Relaxed point defects in IEu2O2 (I4/mmm)

Each is one defect in a periodic cell, named by the atoms that it adds and removes. Nearby atoms may have rearranged, and its site needn't be the most stable one. Unless it was free, the lattice is the bulk crystal's, which may come from another functional.

One interstitial O atom (Eu6I3O7, net moment 39 μB), relaxed in r2SCAN with the lattice free:
16
Lattice="-4.3035 3.949 -0.0001 2.1516 -1.9745 6.4187 -4.3252 15.774 -0.0001" pbc="T T T"
I -3.812 3.896 0.023
I -4.362 7.853 0.023
I -4.914 11.808 0.023
O -6.525 15.749 0.023
Eu -2.267 9.923 2.134
Eu -6.48 17.604 2.133
Eu -2.211 5.877 2.228
O -4.373 13.764 3.068
O -0.024 1.874 3.17
O -4.398 9.881 3.169
O -2.176 3.848 3.296
O -2.246 7.906 3.296
O -6.525 15.738 3.397
Eu -0.06 3.902 4.238
Eu -4.419 11.898 4.332
Eu -4.328 15.63 4.333
